Relaxed structures from a DFT study of an adatom of Pt on free-standing monolayer 2H-MoS2

They can include metastable forms and reference structures, such as a clean host or a free molecule. Learned potentials proposed many of the starting structures, and made any amorphous part.

A slab (Mo36PtS72, charge -1, net moment 1 μB), relaxed in r2SCAN+rVV10:
109
Lattice="19.0338 0 0 -9.5169 16.4837 0 0 0 19" pbc="T T F"
S 3.164 1.826 7.308
S 6.339 1.83 7.282
S 9.517 1.83 7.275
S 12.695 1.83 7.282
S 15.87 1.826 7.308
S -1.584 4.569 7.292
S 1.584 4.569 7.292
S 4.755 4.573 7.282
S 7.929 4.577 7.275
S 11.105 4.577 7.275
S 14.279 4.574 7.282
S -3.171 7.324 7.276
S 0 7.322 7.278
S 3.171 7.324 7.275
S 6.344 7.326 7.275
S 9.517 7.327 7.275
S 12.69 7.326 7.275
S -4.759 10.075 7.276
S -1.586 10.073 7.272
S 1.586 10.073 7.272
S 4.759 10.075 7.275
S 7.933 10.079 7.282
S 11.101 10.079 7.282
S -6.351 12.827 7.292
S -3.176 12.822 7.278
S 0 12.82 7.272
S 3.176 12.822 7.277
S 6.351 12.827 7.291
S 9.517 12.83 7.308
S -4.767 15.57 7.292
S -1.588 15.567 7.276
S 1.588 15.567 7.275
S 4.768 15.57 7.292
S 0 1.804 7.353
S -7.954 15.581 7.353
S 7.955 15.581 7.353
Mo 4.762 2.749 8.844
Mo 7.932 2.746 8.831
Mo 11.102 2.746 8.831
Mo 14.272 2.749 8.844
Mo -3.173 5.499 8.837
Mo 0 5.5 8.844
Mo 3.174 5.499 8.837
Mo 6.345 5.495 8.831
Mo 9.517 5.494 8.829
Mo 12.69 5.495 8.831
Mo -4.757 8.242 8.83
Mo -1.585 8.244 8.83
Mo 1.586 8.244 8.83
Mo 4.757 8.242 8.829
Mo 7.93 8.241 8.831
Mo 11.104 8.241 8.831
Mo -6.34 10.985 8.837
Mo -3.169 10.988 8.83
Mo 0 10.989 8.828
Mo 3.17 10.988 8.83
Mo 6.341 10.985 8.837
Mo 9.517 10.984 8.844
Mo -4.753 13.733 8.844
Mo -1.584 13.734 8.83
Mo 1.584 13.734 8.83
Mo 4.754 13.733 8.844
Mo -3.167 16.482 8.837
Mo 0 16.481 8.83
Mo 3.168 16.482 8.837
Mo 0 -0.001 8.921
Mo -1.591 2.759 8.869
Mo 1.592 2.759 8.869
Mo -7.923 13.726 8.869
Mo 7.923 13.726 8.869
Mo -6.332 16.482 8.869
Mo 6.332 16.482 8.869
S 3.186 1.839 10.42
S 6.352 1.832 10.393
S 9.517 1.83 10.386
S 12.682 1.832 10.393
S 15.849 1.839 10.42
S -1.591 4.603 10.408
S 1.592 4.603 10.408
S 4.763 4.584 10.393
S 7.932 4.579 10.385
S 11.102 4.579 10.385
S 14.271 4.584 10.393
S -3.172 7.332 10.388
S 0 7.335 10.39
S 3.172 7.332 10.388
S 6.344 7.326 10.386
S 9.517 7.324 10.385
S 12.69 7.326 10.386
S -4.752 10.07 10.388
S -1.584 10.074 10.385
S 1.584 10.074 10.385
S 4.753 10.07 10.388
S 7.928 10.066 10.393
S 11.106 10.066 10.393
S -6.325 12.803 10.408
S -3.164 12.815 10.39
S 0 12.818 10.385
S 3.164 12.815 10.39
S 6.326 12.803 10.408
S 9.517 12.805 10.42
S -4.734 15.56 10.408
S -1.58 15.564 10.388
S 1.581 15.564 10.388
S 4.734 15.56 10.408
S 0 1.94 10.518
S -7.836 15.513 10.518
S 7.836 15.513 10.518
Pt 0.001 -0.001 11.728

A slab (Mo36PtS72, charge -1, net moment 1 μB), relaxed in r2SCAN+rVV10:
109
Lattice="19.0338 0 0 -9.5169 16.4837 0 0 0 19" pbc="T T F"
S 3.176 1.823 7.194
S 6.347 1.824 7.189
S 9.516 1.824 7.19
S 12.686 1.823 7.195
S -1.586 4.554 7.235
S 1.581 4.586 7.195
S 4.756 4.577 7.186
S 7.932 4.575 7.183
S 11.107 4.577 7.187
S 14.281 4.585 7.195
S -3.166 7.318 7.207
S -0.005 7.319 7.207
S 3.167 7.331 7.189
S 6.342 7.327 7.183
S 9.52 7.327 7.183
S 12.696 7.33 7.19
S -4.754 10.075 7.199
S -1.586 10.072 7.204
S 1.582 10.075 7.199
S 4.751 10.075 7.189
S 7.931 10.076 7.186
S 11.111 10.075 7.189
S -6.348 12.829 7.206
S -3.173 12.821 7.203
S 0.001 12.821 7.204
S 3.176 12.829 7.206
S 6.336 12.821 7.193
S 9.526 12.821 7.193
S -7.952 15.58 7.234
S -4.767 15.566 7.206
S -1.586 15.563 7.199
S 1.596 15.567 7.207
S 4.78 15.58 7.235
S 7.931 15.584 7.25
S -0.014 1.824 7.25
S 15.876 1.823 7.251
Mo 4.766 2.745 8.743
Mo 7.931 2.745 8.742
Mo 11.097 2.745 8.745
Mo 1.608 2.759 8.738
Mo 14.255 2.759 8.739
Mo 3.175 5.501 8.744
Mo 6.346 5.495 8.737
Mo 9.517 5.495 8.738
Mo 12.688 5.501 8.745
Mo 4.757 8.242 8.742
Mo 7.931 8.241 8.737
Mo 11.105 8.242 8.742
Mo 6.34 10.984 8.743
Mo 9.522 10.984 8.743
Mo 7.931 13.711 8.737
Mo -0.003 0.001 8.819
Mo 3.172 0.002 8.769
Mo 12.69 0.002 8.77
Mo 15.865 0.001 8.82
Mo -1.585 2.744 8.82
Mo 0.002 5.493 8.77
Mo 15.86 5.493 8.77
Mo -4.757 8.243 8.754
Mo -1.586 8.243 8.762
Mo 1.585 8.243 8.753
Mo -6.342 10.989 8.753
Mo -3.171 10.989 8.758
Mo -0.001 10.989 8.758
Mo 3.171 10.989 8.753
Mo -4.757 13.735 8.761
Mo -1.586 13.735 8.758
Mo 1.585 13.735 8.761
Mo 4.761 13.735 8.769
Mo 11.101 13.735 8.768
Mo -3.171 16.482 8.753
Mo 0 16.482 8.753
S 3.184 1.843 10.31
S 6.348 1.834 10.303
S 9.514 1.833 10.303
S 12.679 1.842 10.312
S -1.585 4.594 10.347
S 1.602 4.582 10.311
S 4.764 4.581 10.294
S 7.931 4.581 10.294
S 11.099 4.581 10.295
S 14.261 4.582 10.312
S -3.175 7.33 10.317
S 0.004 7.33 10.317
S 3.177 7.328 10.303
S 6.347 7.325 10.293
S 9.515 7.325 10.294
S 12.686 7.328 10.304
S -4.759 10.073 10.31
S -1.586 10.075 10.316
S 1.588 10.073 10.31
S 4.759 10.069 10.302
S 7.931 10.068 10.293
S 11.103 10.069 10.303
S -6.343 12.816 10.316
S -3.17 12.82 10.316
S -0.001 12.819 10.316
S 3.171 12.816 10.316
S 6.35 12.805 10.31
S 9.513 12.805 10.31
S -7.917 15.56 10.346
S -4.753 15.568 10.316
S -1.586 15.569 10.31
S 1.582 15.568 10.316
S 4.745 15.559 10.346
S 0.025 1.845 10.412
S 15.839 1.844 10.414
S 7.931 15.539 10.412
Pt 17.453 0.909 11.817

A slab (Mo36PtS72, charge -1, net moment 1 μB), relaxed in HSE06:
109
Lattice="18.902 0 0 -9.451 16.3696 0 0 0 19" pbc="T T F"
S 3.145 1.816 7.305
S 6.295 1.818 7.281
S 9.451 1.818 7.273
S 12.607 1.818 7.281
S 15.757 1.816 7.305
S -1.574 4.539 7.291
S 1.574 4.539 7.291
S 4.722 4.543 7.282
S 7.874 4.546 7.273
S 11.028 4.546 7.273
S 14.18 4.543 7.281
S -3.149 7.274 7.274
S 0 7.271 7.276
S 3.149 7.274 7.274
S 6.3 7.276 7.273
S 9.451 7.277 7.273
S 12.602 7.276 7.273
S -4.725 10.005 7.274
S -1.575 10.003 7.27
S 1.575 10.004 7.27
S 4.726 10.005 7.274
S 7.878 10.009 7.282
S 11.024 10.009 7.282
S -6.306 12.737 7.291
S -3.154 12.734 7.276
S 0 12.732 7.27
S 3.154 12.734 7.276
S 6.307 12.737 7.291
S 9.451 12.738 7.305
S -4.733 15.463 7.291
S -1.577 15.459 7.274
S 1.577 15.459 7.274
S 4.733 15.463 7.291
S 0 1.797 7.352
S -7.895 15.471 7.351
S 7.895 15.471 7.352
Mo 9.451 -0.001 8.82
Mo 4.729 2.73 8.836
Mo 7.878 2.728 8.821
Mo 11.024 2.728 8.821
Mo 14.173 2.73 8.836
Mo -3.15 5.463 8.828
Mo 0 5.463 8.835
Mo 3.15 5.463 8.828
Mo 6.301 5.459 8.822
Mo 9.451 5.456 8.819
Mo 12.601 5.458 8.822
Mo -4.724 8.185 8.82
Mo -1.574 8.188 8.82
Mo 1.574 8.188 8.82
Mo 4.724 8.185 8.82
Mo 7.875 8.183 8.822
Mo 11.028 8.183 8.822
Mo -6.294 10.909 8.828
Mo -3.147 10.912 8.82
Mo 0 10.913 8.817
Mo 3.147 10.912 8.82
Mo 6.295 10.909 8.828
Mo 9.451 10.909 8.836
Mo -4.72 13.638 8.835
Mo -1.573 13.639 8.82
Mo 1.573 13.639 8.82
Mo 4.72 13.638 8.835
Mo -3.144 16.366 8.828
Mo 3.144 16.366 8.828
Mo 0 0 8.909
Mo 3.17 0.007 8.858
Mo 15.732 0.007 8.859
Mo 1.591 2.742 8.859
Mo 17.311 2.742 8.859
Mo 7.872 13.621 8.859
Mo 11.03 13.621 8.858
S 3.169 1.83 10.402
S 6.31 1.819 10.375
S 9.451 1.817 10.368
S 12.592 1.819 10.375
S 15.733 1.829 10.402
S 7.877 4.548 10.367
S 11.025 4.548 10.367
S -1.581 4.571 10.389
S 1.581 4.571 10.389
S 4.73 4.555 10.375
S 14.172 4.555 10.375
S -3.15 7.283 10.37
S 0 7.286 10.372
S 3.15 7.283 10.37
S 6.299 7.276 10.368
S 9.451 7.273 10.367
S 12.603 7.276 10.368
S -4.718 10 10.37
S -1.572 10.005 10.367
S 1.573 10.005 10.367
S 4.719 10 10.37
S 7.871 9.996 10.375
S 11.031 9.996 10.375
S -6.282 12.714 10.389
S -3.141 12.726 10.372
S 0 12.729 10.367
S 3.141 12.726 10.372
S 6.283 12.714 10.389
S 9.451 12.71 10.402
S -4.701 15.453 10.389
S -1.569 15.456 10.37
S 1.569 15.456 10.37
S 4.701 15.453 10.389
S 0 1.927 10.49
S -7.782 15.406 10.49
S 7.783 15.406 10.491
Pt 0 0 11.73

A slab (Mo36PtS72, charge -2), relaxed in r2SCAN+rVV10:
109
Lattice="19.0338 0 0 -9.5169 16.4837 0 0 0 19" pbc="T T F"
S 3.173 1.822 7.145
S 6.345 1.821 7.14
S 9.517 1.821 7.14
S 12.69 1.821 7.144
S 1.578 4.583 7.145
S 4.754 4.576 7.136
S 7.931 4.574 7.131
S 11.109 4.576 7.136
S 14.284 4.583 7.145
S 3.164 7.331 7.14
S 6.341 7.328 7.131
S 9.521 7.328 7.131
S 12.699 7.331 7.14
S 4.75 10.078 7.14
S 7.931 10.078 7.135
S 11.113 10.078 7.14
S 6.337 12.825 7.144
S 9.525 12.825 7.145
S -0.027 1.815 7.21
S 15.889 1.815 7.212
S -1.585 4.544 7.2
S -3.163 7.314 7.163
S -0.008 7.314 7.163
S -4.752 10.076 7.153
S -1.586 10.072 7.159
S 1.581 10.076 7.153
S -6.35 12.833 7.163
S -3.173 12.82 7.159
S 0.001 12.82 7.159
S 3.178 12.833 7.162
S -7.96 15.585 7.199
S -4.772 15.566 7.163
S -1.586 15.561 7.153
S 1.6 15.566 7.162
S 4.789 15.585 7.199
S 7.931 15.6 7.21
Mo 3.169 0.007 8.725
Mo 12.693 0.007 8.725
Mo 4.765 2.744 8.692
Mo 7.931 2.744 8.692
Mo 11.098 2.744 8.692
Mo 1.598 2.754 8.679
Mo 14.263 2.754 8.679
Mo 0.006 5.488 8.726
Mo 3.173 5.5 8.693
Mo 6.346 5.494 8.685
Mo 9.517 5.494 8.685
Mo 12.69 5.5 8.693
Mo 15.857 5.487 8.726
Mo -4.755 8.243 8.706
Mo -1.586 8.244 8.718
Mo 1.584 8.243 8.706
Mo 4.756 8.243 8.692
Mo 7.931 8.241 8.684
Mo 11.106 8.243 8.692
Mo -6.342 10.99 8.706
Mo -3.17 10.99 8.714
Mo -0.001 10.99 8.713
Mo 3.17 10.99 8.706
Mo 6.34 10.985 8.692
Mo 9.523 10.985 8.692
Mo -4.756 13.735 8.717
Mo -1.586 13.734 8.713
Mo 1.584 13.735 8.717
Mo 4.767 13.735 8.725
Mo 7.93 13.722 8.679
Mo 11.095 13.735 8.725
Mo -3.172 16.481 8.706
Mo 0 16.48 8.706
Mo 15.877 0.008 8.799
Mo 19.02 0.008 8.799
Mo 17.449 2.729 8.799
S 4.763 4.581 10.241
S 7.931 4.582 10.242
S 11.1 4.58 10.241
S 6.348 7.324 10.242
S 9.514 7.324 10.242
S 7.931 10.069 10.24
S 3.176 1.848 10.264
S 6.347 1.834 10.254
S 9.516 1.834 10.254
S 12.686 1.848 10.264
S -1.585 4.598 10.311
S 1.604 4.573 10.264
S 14.259 4.572 10.264
S -3.176 7.327 10.27
S 0.005 7.327 10.27
S 3.176 7.326 10.254
S 12.686 7.326 10.254
S -4.76 10.072 10.263
S -1.586 10.076 10.273
S 1.589 10.072 10.263
S 4.761 10.07 10.254
S 11.102 10.07 10.254
S -6.345 12.816 10.27
S -3.169 12.819 10.273
S -0.002 12.819 10.272
S 3.174 12.816 10.269
S 6.358 12.809 10.264
S 9.504 12.809 10.263
S -7.913 15.558 10.311
S -4.755 15.571 10.27
S -1.586 15.57 10.263
S 1.584 15.571 10.269
S 4.741 15.557 10.31
S 0.003 1.832 10.414
S 15.859 1.832 10.414
S 7.931 15.565 10.413
Pt 17.452 0.918 11.869

A slab (Mo36PtS72, charge -2), relaxed in r2SCAN+rVV10:
109
Lattice="19.0338 0 0 -9.5169 16.4837 0 0 0 19" pbc="T T F"
S -0.003 1.814 7.29
S 3.167 1.825 7.272
S 6.342 1.83 7.265
S 9.519 1.83 7.265
S 12.694 1.825 7.272
S 15.864 1.814 7.29
S -1.586 4.571 7.271
S 1.584 4.573 7.266
S 4.759 4.578 7.265
S 7.931 4.581 7.265
S 11.102 4.578 7.265
S 14.277 4.572 7.266
S -3.174 7.325 7.263
S 0.001 7.325 7.263
S 3.176 7.33 7.266
S 6.347 7.332 7.272
S 9.514 7.332 7.272
S 12.685 7.33 7.266
S -4.765 10.076 7.271
S -1.586 10.074 7.263
S 1.592 10.076 7.271
S 4.772 10.084 7.29
S 7.931 10.091 7.316
S 11.09 10.083 7.29
S -6.361 12.826 7.29
S -3.178 12.821 7.266
S 0.006 12.821 7.266
S 3.188 12.827 7.29
S -7.947 15.558 7.316
S -4.766 15.566 7.272
S -1.586 15.568 7.265
S 1.593 15.566 7.272
S 4.774 15.558 7.317
S 6.376 12.838 7.351
S 9.485 12.838 7.351
S 7.93 15.531 7.351
Mo 3.185 0.007 8.833
Mo 6.34 -0.001 8.819
Mo 9.521 -0.001 8.819
Mo 12.676 0.007 8.833
Mo -1.586 2.747 8.837
Mo 1.591 2.749 8.829
Mo 4.756 2.744 8.819
Mo 7.931 2.747 8.816
Mo 11.105 2.744 8.819
Mo 14.27 2.749 8.829
Mo 0.002 5.496 8.819
Mo 3.167 5.497 8.817
Mo 6.346 5.498 8.819
Mo 9.515 5.498 8.819
Mo 12.694 5.497 8.817
Mo 15.859 5.496 8.819
Mo -1.586 8.241 8.816
Mo 1.586 8.238 8.819
Mo 4.759 8.236 8.829
Mo 7.93 8.226 8.833
Mo 11.102 8.236 8.829
Mo 14.275 8.238 8.819
Mo -6.345 10.988 8.837
Mo -3.17 10.99 8.819
Mo -0.003 10.99 8.819
Mo 3.172 10.989 8.837
Mo -4.754 13.74 8.829
Mo -1.586 13.73 8.817
Mo 1.582 13.74 8.829
Mo 15.876 0.01 8.874
Mo 19.018 0.01 8.873
Mo 6.328 10.996 8.873
Mo 9.534 10.996 8.873
Mo 4.757 13.718 8.874
Mo 7.931 13.736 8.931
Mo 11.104 13.717 8.873
S 3.179 1.836 10.383
S 6.346 1.832 10.37
S 9.515 1.832 10.37
S 12.682 1.836 10.383
S 0.008 1.862 10.403
S 15.853 1.862 10.403
S -1.586 4.589 10.378
S 1.586 4.585 10.375
S 4.759 4.578 10.371
S 7.93 4.577 10.37
S 11.102 4.578 10.371
S 14.275 4.585 10.375
S -3.171 7.327 10.37
S -0.002 7.327 10.37
S 3.166 7.322 10.375
S 6.343 7.317 10.383
S 9.518 7.317 10.383
S 12.695 7.322 10.375
S 11.126 10.05 10.403
S -4.749 10.067 10.378
S -1.586 10.071 10.37
S 1.577 10.067 10.378
S 4.735 10.05 10.403
S 7.931 10.062 10.413
S -6.313 12.812 10.403
S -3.166 12.817 10.375
S -0.006 12.817 10.375
S 3.141 12.812 10.403
S -7.922 15.573 10.413
S -4.751 15.571 10.383
S -1.586 15.568 10.371
S 1.578 15.571 10.383
S 4.749 15.573 10.413
S 6.25 12.766 10.525
S 9.611 12.766 10.526
S 7.931 15.676 10.526
Pt 7.931 13.736 11.737

A slab (Mo36PtS72, charge -2, net moment 2 μB), relaxed in r2SCAN+rVV10:
109
Lattice="19.0338 0 0 -9.5169 16.4837 0 0 0 19" pbc="T T F"
S -0.003 1.831 6.9
S 3.17 1.83 6.902
S 6.346 1.83 6.903
S 9.518 1.83 6.903
S 12.692 1.83 6.902
S 15.866 1.831 6.902
S -1.586 4.575 6.906
S 1.585 4.58 6.903
S 4.757 4.58 6.903
S 7.931 4.578 6.903
S 11.107 4.579 6.903
S 14.278 4.581 6.903
S -3.17 7.327 6.907
S -0.001 7.327 6.907
S 3.17 7.326 6.905
S 6.345 7.328 6.903
S 9.518 7.329 6.903
S 12.691 7.327 6.905
S -4.757 10.075 6.907
S -1.586 10.073 6.908
S 1.587 10.074 6.907
S 4.756 10.077 6.904
S 7.931 10.075 6.901
S 11.107 10.075 6.903
S -6.347 12.822 6.907
S -3.171 12.82 6.907
S 0.001 12.821 6.908
S 3.175 12.822 6.907
S 6.345 12.824 6.901
S 9.518 12.824 6.902
S -7.932 15.566 6.9
S -4.759 15.566 6.904
S -1.586 15.565 6.905
S 1.589 15.565 6.905
S 4.762 15.567 6.902
S 7.931 15.568 6.878
Mo 7.931 13.757 8.45
Mo 9.501 16.474 8.449
Mo 3.172 -0.001 8.454
Mo 6.344 -0.001 8.457
Mo 12.691 0 8.454
Mo -1.584 2.743 8.46
Mo 1.586 2.748 8.454
Mo 4.758 2.747 8.455
Mo 7.932 2.746 8.456
Mo 11.105 2.746 8.455
Mo 14.276 2.749 8.454
Mo -3.172 5.494 8.459
Mo 0 5.494 8.459
Mo 3.171 5.494 8.457
Mo 6.345 5.495 8.455
Mo 9.518 5.495 8.456
Mo 12.692 5.495 8.457
Mo -4.757 8.242 8.459
Mo -1.585 8.242 8.461
Mo 1.586 8.242 8.459
Mo 4.757 8.244 8.457
Mo 7.931 8.244 8.454
Mo 11.105 8.244 8.457
Mo -6.345 10.99 8.459
Mo -3.171 10.99 8.461
Mo 0 10.989 8.461
Mo 3.173 10.991 8.46
Mo 6.345 10.99 8.453
Mo 9.518 10.989 8.453
Mo -7.933 13.74 8.459
Mo -4.759 13.736 8.459
Mo -1.586 13.736 8.46
Mo 1.588 13.735 8.46
Mo 4.762 13.739 8.46
Mo 0.002 16.482 8.457
Mo 6.363 16.473 8.45
S -0.001 1.824 10.014
S 3.169 1.829 10.007
S 6.345 1.831 10.009
S 9.519 1.832 10.009
S 12.693 1.829 10.008
S 15.864 1.824 10.013
S -1.586 4.574 10.013
S 1.586 4.576 10.011
S 4.758 4.579 10.009
S 7.931 4.578 10.008
S 11.106 4.577 10.009
S 14.277 4.578 10.012
S -3.171 7.325 10.013
S 0 7.326 10.013
S 3.172 7.325 10.011
S 6.347 7.328 10.008
S 9.517 7.329 10.008
S 12.689 7.326 10.011
S -4.759 10.075 10.013
S -1.586 10.073 10.014
S 1.588 10.074 10.013
S 4.76 10.077 10.01
S 7.931 10.077 10.008
S 11.103 10.076 10.011
S -6.349 12.822 10.013
S -3.172 12.821 10.014
S 0.001 12.822 10.014
S 3.177 12.823 10.014
S 6.353 12.826 10.013
S 9.511 12.827 10.012
S -7.937 15.571 10.014
S -4.762 15.569 10.011
S -1.587 15.568 10.011
S 1.591 15.568 10.011
S 4.767 15.572 10.014
S 7.932 15.567 10.041
Pt 7.929 15.552 12.122

A slab (Mo36PtS72, charge -2, net moment 2 μB), relaxed in r2SCAN+rVV10:
109
Lattice="19.0338 0 0 -9.5169 16.4837 0 0 0 19" pbc="T T F"
S -0.002 1.819 7.291
S 3.168 1.826 7.279
S 6.342 1.829 7.272
S 9.52 1.829 7.272
S 12.694 1.826 7.279
S 15.864 1.819 7.291
S -1.586 4.573 7.275
S 1.584 4.575 7.272
S 4.759 4.578 7.271
S 7.931 4.581 7.272
S 11.103 4.578 7.271
S 14.278 4.575 7.272
S -3.174 7.325 7.268
S 0.001 7.325 7.269
S 3.174 7.329 7.272
S 6.347 7.332 7.279
S 9.515 7.332 7.279
S 12.687 7.329 7.272
S -4.763 10.075 7.275
S -1.586 10.074 7.268
S 1.591 10.075 7.275
S 4.768 10.081 7.291
S 7.93 10.086 7.309
S 11.094 10.081 7.291
S -6.356 12.824 7.291
S -3.176 12.82 7.272
S 0.004 12.82 7.272
S 3.184 12.824 7.291
S -7.942 15.561 7.309
S -4.765 15.566 7.279
S -1.586 15.568 7.271
S 1.593 15.566 7.279
S 4.77 15.56 7.309
S 6.369 12.834 7.356
S 9.492 12.834 7.356
S 7.931 15.539 7.356
Mo 3.176 0.001 8.841
Mo 12.686 0.001 8.84
Mo 4.757 2.747 8.826
Mo 7.931 2.747 8.823
Mo 11.104 2.747 8.826
Mo -1.586 2.75 8.841
Mo 1.587 2.75 8.833
Mo 14.274 2.75 8.833
Mo -3.172 5.496 8.824
Mo -0.001 5.496 8.824
Mo 3.171 5.495 8.824
Mo 6.344 5.495 8.826
Mo 9.518 5.495 8.826
Mo 12.691 5.495 8.823
Mo -4.757 8.241 8.824
Mo -1.586 8.241 8.821
Mo 1.584 8.241 8.824
Mo 4.756 8.238 8.833
Mo 7.931 8.237 8.841
Mo 11.106 8.238 8.833
Mo -6.342 10.987 8.84
Mo -3.171 10.987 8.824
Mo -0.001 10.987 8.824
Mo 3.169 10.987 8.841
Mo -4.755 13.735 8.833
Mo -1.586 13.734 8.823
Mo 1.582 13.735 8.833
Mo -3.172 16.482 8.826
Mo 0 16.482 8.826
Mo 0.004 0.011 8.869
Mo 15.858 0.011 8.869
Mo 6.337 10.98 8.869
Mo 9.525 10.979 8.869
Mo -7.919 13.733 8.868
Mo 4.747 13.733 8.869
Mo 7.931 13.736 8.925
S 3.177 1.838 10.386
S 6.345 1.831 10.376
S 9.516 1.831 10.376
S 12.685 1.838 10.386
S 0.007 1.856 10.403
S 15.855 1.857 10.403
S -1.586 4.589 10.382
S 1.585 4.585 10.38
S 4.758 4.578 10.378
S 7.931 4.578 10.376
S 11.103 4.578 10.378
S 14.276 4.585 10.38
S -3.171 7.326 10.376
S -0.001 7.326 10.376
S 3.166 7.323 10.38
S 6.341 7.318 10.386
S 9.521 7.318 10.386
S 12.695 7.323 10.38
S -4.749 10.067 10.382
S -1.586 10.071 10.376
S 1.577 10.067 10.382
S 4.74 10.054 10.403
S 7.931 10.058 10.416
S 11.122 10.054 10.403
S -6.319 12.813 10.403
S -3.167 12.816 10.38
S -0.005 12.816 10.38
S 3.147 12.813 10.403
S -7.918 15.574 10.416
S -4.75 15.568 10.386
S -1.586 15.567 10.378
S 1.578 15.568 10.386
S 4.746 15.574 10.416
S 6.249 12.765 10.516
S 9.613 12.765 10.514
S 7.93 15.678 10.516
Pt 7.932 13.735 11.732

A slab (Mo36PtS72, charge -2), relaxed in HSE06:
109
Lattice="18.902 0 0 -9.451 16.3696 0 0 0 19" pbc="T T F"
S 3.145 1.812 7.338
S 6.296 1.821 7.314
S 9.449 1.82 7.301
S 12.61 1.818 7.314
S 15.76 1.817 7.337
S -1.574 4.535 7.326
S 1.575 4.54 7.323
S 4.722 4.54 7.314
S 7.876 4.544 7.302
S 11.029 4.548 7.302
S 14.178 4.542 7.313
S -3.148 7.275 7.303
S -0.002 7.269 7.305
S 3.151 7.272 7.303
S 6.304 7.276 7.302
S 9.449 7.277 7.302
S 12.601 7.272 7.302
S -4.728 10.005 7.303
S -1.575 10.001 7.298
S 1.578 10.004 7.298
S 4.725 10.005 7.303
S 7.881 10.006 7.314
S 11.023 10.01 7.314
S -6.306 12.736 7.323
S -3.154 12.736 7.305
S -0.001 12.733 7.298
S 3.157 12.732 7.305
S 6.311 12.738 7.326
S 9.449 12.739 7.338
S -4.735 15.465 7.326
S -1.576 15.458 7.303
S 1.578 15.462 7.302
S 4.732 15.462 7.323
S -0.003 1.794 7.395
S -7.895 15.475 7.395
S 7.899 15.469 7.395
Mo 9.45 0.002 8.844
Mo 7.88 2.729 8.848
Mo 11.023 2.728 8.847
Mo 6.304 5.46 8.847
Mo 9.452 5.456 8.844
Mo 12.6 5.459 8.848
Mo -1.573 8.186 8.844
Mo 1.574 8.186 8.844
Mo 4.728 8.185 8.845
Mo 7.875 8.181 8.848
Mo 11.028 8.181 8.847
Mo 14.176 8.182 8.844
Mo -3.147 10.913 8.844
Mo 0.001 10.913 8.84
Mo 3.148 10.913 8.844
Mo -1.574 13.639 8.844
Mo 1.575 13.639 8.844
Mo 0.001 0 8.945
Mo 3.171 0.01 8.895
Mo 6.309 -0.002 8.855
Mo 15.73 0.009 8.89
Mo 1.595 2.742 8.89
Mo 4.727 2.725 8.868
Mo 14.179 2.73 8.868
Mo 17.308 2.74 8.894
Mo -3.153 5.464 8.855
Mo 0 5.463 8.863
Mo 3.15 5.463 8.854
Mo -6.294 10.91 8.853
Mo 6.296 10.906 8.855
Mo 9.449 10.914 8.868
Mo -4.719 13.638 8.863
Mo 4.721 13.637 8.863
Mo 7.876 13.619 8.894
Mo 11.029 13.617 8.89
Mo 3.146 16.366 8.853
S 3.169 1.829 10.43
S 6.316 1.82 10.399
S 9.45 1.818 10.39
S 12.591 1.816 10.396
S 15.734 1.829 10.43
S 7.879 4.546 10.389
S 11.026 4.549 10.389
S -1.584 4.574 10.413
S 1.587 4.577 10.411
S 4.73 4.558 10.397
S 14.168 4.559 10.399
S -3.149 7.286 10.391
S -0.001 7.288 10.393
S 3.152 7.282 10.39
S 6.301 7.276 10.39
S 9.45 7.273 10.389
S 12.603 7.274 10.39
S -4.72 9.998 10.39
S -1.572 10.003 10.386
S 1.575 10.006 10.386
S 4.716 9.999 10.391
S 7.87 9.99 10.399
S 11.034 9.995 10.397
S -6.28 12.706 10.411
S -3.138 12.726 10.393
S -0.001 12.729 10.386
S 3.14 12.724 10.393
S 6.282 12.71 10.413
S 9.452 12.711 10.43
S -4.696 15.454 10.413
S -1.566 15.454 10.391
S 1.569 15.458 10.39
S 4.694 15.455 10.411
S 0 1.951 10.504
S -7.76 15.394 10.504
S 7.762 15.393 10.504
Pt 0 -0.001 11.702
